Relaxed structures: amorphous Sb24Ge13S63

A learned potential made each cell by melting and quenching, and set its density. DFT then relaxed only the atoms.

A cell of the glass (Ge11S52Sb20), relaxed in r2SCAN-D3:
83
Lattice="13.3431 0 0 0 13.3431 0 0 0 13.3431" pbc="T T T"
S 12.738 6.85 0.015
S 7.249 3.629 0.125
Sb 2.182 11.263 0.063
S 8.732 0.749 0.27
S 9.49 10.638 0.276
S 3.176 9.004 0.365
S 5.124 6.492 0.571
S 8.668 6.846 0.64
Ge 6.772 8.019 0.578
S 12.182 3.18 1.266
Sb 7.413 11.447 1.457
S 4.651 2.216 1.682
Ge 2.865 0.864 1.752
S 1.882 4.648 1.8
S 3.617 12.126 1.907
S 6.707 9.25 2.376
S 11.036 8.992 2.799
Sb 9.501 3.283 2.868
Sb 11.013 11.47 2.915
S 1.272 1.052 3.226
Sb 0.305 3.397 3.276
S 3.768 7.444 3.521
S 8.655 12.051 3.479
S 11.076 1.587 3.735
S 10.429 5.209 4.052
S 1.176 9.863 4.145
Sb 5.165 5.578 4.304
S 0.295 6.616 4.59
S 7.864 2.705 4.698
S 7.581 7.09 4.666
S 3.208 3.89 4.915
Sb 12.165 8.578 4.941
Sb 2.26 7.896 5.374
S 11.645 11.805 5.357
Sb 9.676 1.364 5.793
S 5.419 9.839 5.918
Sb 0.684 11.573 5.933
S 9.069 10.057 6.014
Sb 9.108 5.219 6.141
Ge 7.321 8.686 6.136
Sb 4.97 0.879 6.181
S 5.234 5.914 6.73
S 1.233 1.79 6.884
Ge 3.809 4.224 7.003
S 10.877 6.844 6.954
S 6.965 13.112 7.118
S 10.496 3.145 7.191
S 3.611 12.461 7.401
S 0.284 9.675 7.494
Sb 0.159 3.867 7.759
S 4.997 2.546 7.923
Sb 9.909 8.894 8.015
Sb 5.655 11.201 7.961
S 7.613 8.064 8.284
S 2.356 4.889 8.513
Sb 1.731 1.256 9.239
Sb 1.798 10.573 9.292
S 0.362 12.566 9.257
Sb 9.904 0.423 9.528
S 13.294 6.543 9.787
S 13.1 2.631 9.86
S 8.614 2.408 10.222
S 3.778 8.07 10.178
S 8.275 12.128 10.466
S 7.01 5.924 10.715
S 10.087 8.055 11.024
S 0.526 9.648 11.231
Ge 11.763 6.594 11.354
S 11.36 13.158 11.449
S 10.479 4.776 11.502
Sb 1.638 7.451 11.518
S 3.774 11.523 11.52
S 5.646 0.84 11.666
S 4.025 4.068 11.716
Ge 8.901 6.325 11.831
Ge 4.38 9.387 11.844
Ge 7.562 1.885 12.093
S 6.598 9.36 12.112
Ge 9.489 12.414 12.309
Ge 5.895 5.04 12.414
Ge 4.269 2.14 12.825
S 2.219 1.223 12.913
Sb 0.407 4.455 13.248

A cell of the glass (Ge10S51Sb20), relaxed in r2SCAN-D3:
81
Lattice="13.2415 0 0 0 13.2415 0 0 0 13.2415" pbc="T T T"
S 9.617 2.332 0.041
S 10.386 10.848 0.033
Sb 7.689 5.748 0.661
S 8.98 7.828 1.171
S 4.422 9.586 1.662
S 3.186 2.684 1.942
Ge 4.82 7.438 1.964
Sb 12.377 9.53 2.387
S 3.098 6.246 2.543
S 12.677 6.306 2.628
Sb 1.271 1.444 2.831
Sb 10.527 5.047 2.785
Sb 6.605 9.929 2.752
S 6.279 3.791 2.918
S 12.428 11.958 2.973
S 1.456 9.422 3.199
Sb 5.976 1.315 3.282
S 11.405 2.879 3.394
S 6.411 7.565 3.553
S 2.731 12.816 3.588
S 8.31 0.572 3.657
Sb 3.967 4.209 3.746
Ge 1.04 11.404 4.081
S 5.737 11.276 4.59
Ge 12.228 6.943 4.719
S 11.612 9.053 4.705
S 1.295 2.524 5.02
S 10.331 5.835 5.159
S 5.248 1.913 5.554
S 11.232 0.586 5.825
Ge 9.036 0.921 5.751
S 0.744 5.989 5.755
Sb 11.353 3.097 5.87
S 3.031 8.982 5.897
Sb 2.974 1.2 6.288
S 8.887 3.056 6.282
S 8.583 9.254 6.305
S 0.634 11.794 6.251
Sb 5.344 9.681 6.417
Sb 10.028 11.126 7.063
S 8.196 12.761 7.276
S 2.851 3.481 7.481
Sb 1.896 10.208 7.655
Ge 0.859 6.809 7.806
S 13.046 8.717 7.796
S 4.778 11.632 7.818
S 8.391 6.468 8.357
Ge 8.338 8.672 8.416
S 2.976 6.99 8.59
S 6.361 3.773 8.819
Ge 4.214 3.304 9.182
S 9.85 10.022 9.328
S 4.194 1.082 9.368
S 0.15 5.456 9.474
S 6.358 8.902 9.452
S 1.231 12.715 9.948
Sb 6.606 5.935 10.002
S 11.662 1.776 10.06
Sb 5.685 11.17 10.238
Ge 2.165 5.907 10.374
S 8.76 12.959 10.747
S 3.66 10.027 10.95
Sb 8.595 2.161 11.001
Sb 12.18 12.719 11.018
S 3.467 4.24 11.076
Ge 5.045 0.473 11.299
Sb 0.334 8.693 11.268
S 8.452 5.44 11.558
Ge 2.31 11.672 11.593
Sb 12.974 2.729 11.893
S 1.947 7.074 12.239
Sb 9.588 8.738 12.234
S 6.39 1.825 12.362
S 6.897 10.495 12.446
S 11.822 7.667 12.56
S 3.515 13.133 12.813
S 0.8 10.631 12.855
S 11.008 3.809 13.01
S 12.828 0.61 13.091
Sb 8.392 12.285 13.091
S 5.577 6.692 13.209

A cell of the glass (Ge10S49Sb18), relaxed in r2SCAN-D3:
77
Lattice="13.0099 0 0 0 13.0099 0 0 0 13.0099" pbc="T T T"
S 0.355 5.282 0.071
S 2.423 10.77 0.166
Ge 3.489 1.479 0.79
Ge 7.135 9.347 0.81
S 12.357 11.778 1.003
S 3.665 3.6 1.454
S 5.204 9.675 1.833
Ge 0.94 10.42 1.812
S 7.183 2.237 1.899
S 10.525 5.226 1.946
Sb 8.133 5.644 2.014
S 0.238 8.352 2.169
Sb 6.172 12.957 2.219
S 8.261 8.314 2.519
S 3.805 0.375 2.672
S 12.476 2.427 3.059
S 5.132 6.31 3.119
S 0.929 1.274 3.912
Sb 6.046 8.475 3.855
S 1.663 10.885 3.869
S 8.247 5.358 4.418
Sb 0.166 9.041 4.559
S 10.981 12.417 4.613
S 6.246 12.668 4.678
Sb 11.173 3.56 4.836
Ge 6.046 5.23 4.879
S 7.637 11.186 4.909
S 5.505 3.101 5.023
S 12.122 5.871 5.088
S 2.296 4.352 5.234
Ge 12.688 0.454 5.579
S 2.055 7.923 5.626
S 8.249 8.545 6.437
S 8.478 1.197 6.512
Sb 9.465 11.983 6.519
S 3.334 1.084 6.609
Sb 1.027 5.906 6.632
S 12.192 2.329 6.708
S 5.48 6.07 6.798
Sb 3.986 3.69 6.857
S 4.944 9.855 6.975
S 0.437 12.088 7.186
Sb 9.743 6.736 7.269
Sb 5.275 0.07 7.662
S 11.655 8.201 7.809
Sb 6.636 8.592 8.336
Sb 3.067 9.981 8.558
Ge 8.291 1.619 8.694
Sb 1.504 0.607 8.805
S 6.104 1.971 9.052
S 9.352 3.481 9.211
S 7.516 10.698 9.341
S 3.572 12.303 9.481
S 9.005 6.91 9.647
S 12.402 4.56 9.738
S 9.373 0.165 9.941
Sb 11.158 2.029 10.14
S 1.622 7.174 10.12
Sb 11.273 7.695 10.201
Sb 4.053 6.911 10.376
S 0.226 12.059 10.442
S 4.355 9.342 10.521
S 2.972 3.935 10.776
Ge 1.066 5.169 10.988
Ge 8.456 9.913 11.187
S 10.647 9.861 11.202
S 6.352 4.319 11.912
S 7.394 8.071 12.015
S 5.005 0.757 12.33
Sb 7.132 2.037 12.458
S 10.763 2.48 12.547
Sb 11.003 4.923 12.481
Ge 0.926 12.291 12.527
Ge 4.236 4.536 12.574
S 1.492 1.426 12.836
S 3.99 6.714 12.82
S 8.015 11.208 12.989

A cell of the glass (Ge11S52Sb20), relaxed in r2SCAN-D3:
83
Lattice="13.3431 0 0 0 13.3431 0 0 0 13.3431" pbc="T T T"
Ge 5.365 0.941 0.074
S 12.053 5.794 0.169
S 2.543 7.746 0.297
Sb 9.86 0.316 0.793
Ge 4.71 11.095 0.948
S 6.429 12.583 0.99
Ge 5.297 4.526 1.136
S 7.468 4.689 1.092
Sb 10.658 3.971 1.461
S 1.969 4.75 1.677
S 11.332 11.82 1.68
Sb 2.196 2.328 1.894
S 4.812 2.352 1.884
S 5.253 9.283 2.028
S 3.294 12.297 2.178
S 9.574 1.621 2.7
S 4.773 5.885 2.783
Sb 10.74 8.881 2.989
Sb 7.2 6.244 3.132
Sb 1.54 10.745 3.067
S 12.342 3.692 3.229
S 8.727 10.003 3.811
S 0.746 7.146 3.864
S 10.422 6.586 4.049
Sb 11.606 12.274 4.147
S 0.629 12.793 4.104
Ge 12.481 5.672 4.246
Sb 5.246 10.368 4.244
S 2.087 2.508 4.295
S 12.186 9.904 4.679
S 2.934 9.901 4.934
Sb 4.371 3.09 5.065
S 7.225 4.721 5.097
S 5.986 8.16 5.165
S 5.325 0.73 5.374
Sb 9.457 4.096 5.948
S 3.381 5.824 6.032
Ge 1.372 6.598 5.998
Sb 8.242 8.829 5.965
S 12.991 5.197 6.353
S 7.451 10.9 6.994
Ge 4.407 0.813 7.357
S 12.718 1.706 7.389
S 3.708 2.957 7.435
S 8.543 2.476 7.592
S 1.379 8.156 7.599
S 2.531 12.965 7.56
Sb 3.896 7.943 7.713
S 10.957 11.902 7.849
S 9.706 5.646 7.86
S 7.038 7.811 8.673
Ge 11.824 0.319 8.848
Sb 1.426 1.419 8.777
S 10.431 8.716 8.808
Ge 6.567 9.987 8.862
S 4.42 10.325 8.949
Ge 8.538 4.173 9.019
S 5.816 0.448 9.06
S 6.362 4.587 9.242
Sb 12.326 10.304 9.151
S 3.699 6.698 9.909
S 10.184 0.985 10.195
S 0.163 13.113 10.185
S 12.785 3.872 10.381
Sb 4.841 2.162 10.525
S 7.735 10.83 10.593
Sb 6.02 6.607 10.661
Ge 9.475 9.457 10.676
Ge 11.116 2.773 11.1
S 13.181 7.975 11.057
S 9.224 4.052 11.203
Sb 11.277 6.247 11.215
S 11.136 10.944 11.365
Sb 2.517 9.293 11.682
S 6.753 2.015 12.101
S 3.543 0.717 12.245
S 9.42 7.92 12.217
S 4.541 10.614 12.161
S 4.414 4.719 12.459
Sb 1.991 5.565 12.709
Sb 12.453 9.371 12.936
S 1.011 10.888 12.866
S 11.613 2.123 13.289

A cell of the glass (Ge11S52Sb20), relaxed in r2SCAN-D3:
83
Lattice="13.3431 0 0 0 13.3431 0 0 0 13.3431" pbc="T T T"
Sb 8.513 10.984 0.032
S 9.273 0.021 0.06
Sb 7.183 2.722 0.095
S 6.421 5.097 0.133
Sb 12.642 12.811 0.325
Sb 10.521 7.784 0.428
S 1.835 13.04 0.359
S 2.684 3.578 0.732
S 9.804 4.464 1.439
S 12.501 1.551 1.546
Ge 7.926 5.699 1.645
S 8.321 7.907 1.584
S 2.577 9.622 1.575
Sb 2.15 5.631 1.916
Sb 4.824 9.95 2.523
S 11.732 11.853 2.486
S 12.119 9.804 2.617
Sb 1.706 1.209 2.94
S 13.289 5.027 2.87
S 4.94 7.627 3.297
S 8.602 1.626 3.371
Ge 9.235 3.766 3.508
S 4.201 0.469 3.567
S 7.475 5.13 3.773
S 3.145 4.874 4.092
S 1.166 12.42 4.131
S 1.423 8.162 4.293
S 8.991 10.079 4.317
Ge 11.143 9.673 4.635
Ge 1.055 4.435 4.701
S 4.217 10.35 4.891
S 10.785 4.022 5.044
Ge 3.527 7.933 5.027
Ge 3.19 12.479 4.976
S 0.728 2.273 5.086
Sb 6.907 1.583 5.222
S 6.695 12.494 5.155
S 11.409 7.691 5.596
Sb 10.768 1.639 5.733
S 12.067 11.245 5.92
Sb 8.874 11.848 6.04
Ge 0.261 7.575 6.103
S 0.479 5.434 6.652
S 8.615 1.855 6.949
S 3.379 3.241 6.938
S 4.002 7.167 6.925
S 3.545 12.75 7.139
Sb 6.44 8.956 7.562
Sb 2.106 1.309 7.819
S 0.876 8.937 7.771
S 11.842 2.197 7.923
Sb 5.434 4.009 7.944
S 8.486 10.407 7.963
Sb 12.086 10.16 8.124
S 10.627 5.683 8.722
S 6.152 1.898 8.984
S 13.188 12.218 9.025
S 7.216 7.192 9.137
S 4.865 10.039 9.127
Ge 11.605 0.442 9.243
Sb 9.59 7.681 9.663
S 9.544 13.012 9.655
Sb 2.146 6.006 9.824
S 2.778 1.042 10.211
S 0.824 4.006 10.249
S 4.465 4.548 10.217
Ge 4.585 2.225 10.508
S 13.016 7.273 10.679
Sb 11.835 5.058 10.89
S 7.644 10.81 11.123
S 11.854 1.484 11.239
Ge 9.653 1.008 11.444
S 8.591 2.947 11.41
Sb 5.611 9.42 11.351
S 1.13 10.11 11.756
S 9.521 6.493 11.875
S 2.922 6.81 12.034
S 4.609 11.434 12.437
S 5.162 1.647 12.548
S 10.652 9.978 12.697
Sb 0.855 7.847 12.8
Sb 0.544 3.24 12.949
Ge 2.568 11.019 13.17

A cell of the glass (Ge10S49Sb18), relaxed in r2SCAN-D3:
77
Lattice="13.0099 0 0 0 13.0099 0 0 0 13.0099" pbc="T T T"
S 10.719 1.587 0.103
Sb 0.689 11.845 0.366
Sb 4.991 2.198 0.669
S 5.263 12.734 0.766
Ge 12.465 2.636 1.039
Sb 11.102 9.396 1.05
S 8.611 11.751 1.079
Sb 3.85 10.079 1.252
S 5.239 5.977 1.493
S 2.227 7.983 1.836
S 11.877 4.523 2.043
S 11.907 11.469 2.118
Sb 10.03 0.403 2.209
S 2.232 11.51 2.296
Ge 6.925 12.617 2.25
S 0.266 1.326 2.579
S 7.64 1.58 2.817
S 6.36 5.063 2.985
S 11.77 7.981 2.996
Sb 3.469 6.309 3.234
S 8.135 8.31 3.309
Sb 0.819 8.992 3.766
S 6.144 11.38 3.897
Sb 10.944 3.266 3.965
Sb 1.698 3.165 4.181
Ge 6.779 6.872 4.273
S 4.825 7.975 4.435
S 9.904 5.441 4.504
S 2.899 1.016 4.563
S 9.899 11.239 4.647
S 1.239 7.117 5.319
Sb 9.386 8.928 5.365
S 12.716 3.363 5.618
Sb 7.767 11.992 5.684
S 6.014 2.108 5.932
S 2.867 3.908 6.35
Ge 3.798 1.934 6.373
S 7.17 6.317 6.419
Ge 9.171 5.308 6.564
S 7.544 9.81 6.764
Sb 2.53 8.514 7.011
S 9.118 3.221 7.372
S 10.68 0.185 7.501
Sb 0.883 0.522 7.618
S 4.123 6.794 7.725
S 0.599 11.062 7.745
Ge 6.979 2.664 7.826
S 10.503 6.659 7.791
S 3.365 0.592 8.111
Sb 11.17 10.86 8.115
S 1.192 7.899 9.005
S 4.722 10.066 8.957
S 5.872 4.074 9.129
S 7.134 0.972 9.309
S 12.094 3.753 9.478
Ge 2.874 6.55 9.532
S 7.189 7.371 9.518
Sb 10.879 0.799 9.93
S 2.571 4.38 9.87
S 0.378 0.877 9.982
Sb 11.002 5.881 10.113
Ge 5.515 8.531 10.333
S 10.744 11.419 10.472
Ge 6.014 2.425 10.627
Sb 4.959 11.586 10.928
Ge 0.667 4.253 10.971
S 10.284 8.083 11.063
S 9.151 4.807 11.165
S 4.03 7.189 11.342
S 4.025 1.845 11.421
S 12.862 6.173 11.705
Sb 8.195 7.015 11.719
S 6.377 9.843 11.961
S 2.936 10.565 12.015
S 7.074 2.797 12.541
S 1.177 2.916 12.672
S 0.143 9.518 12.739
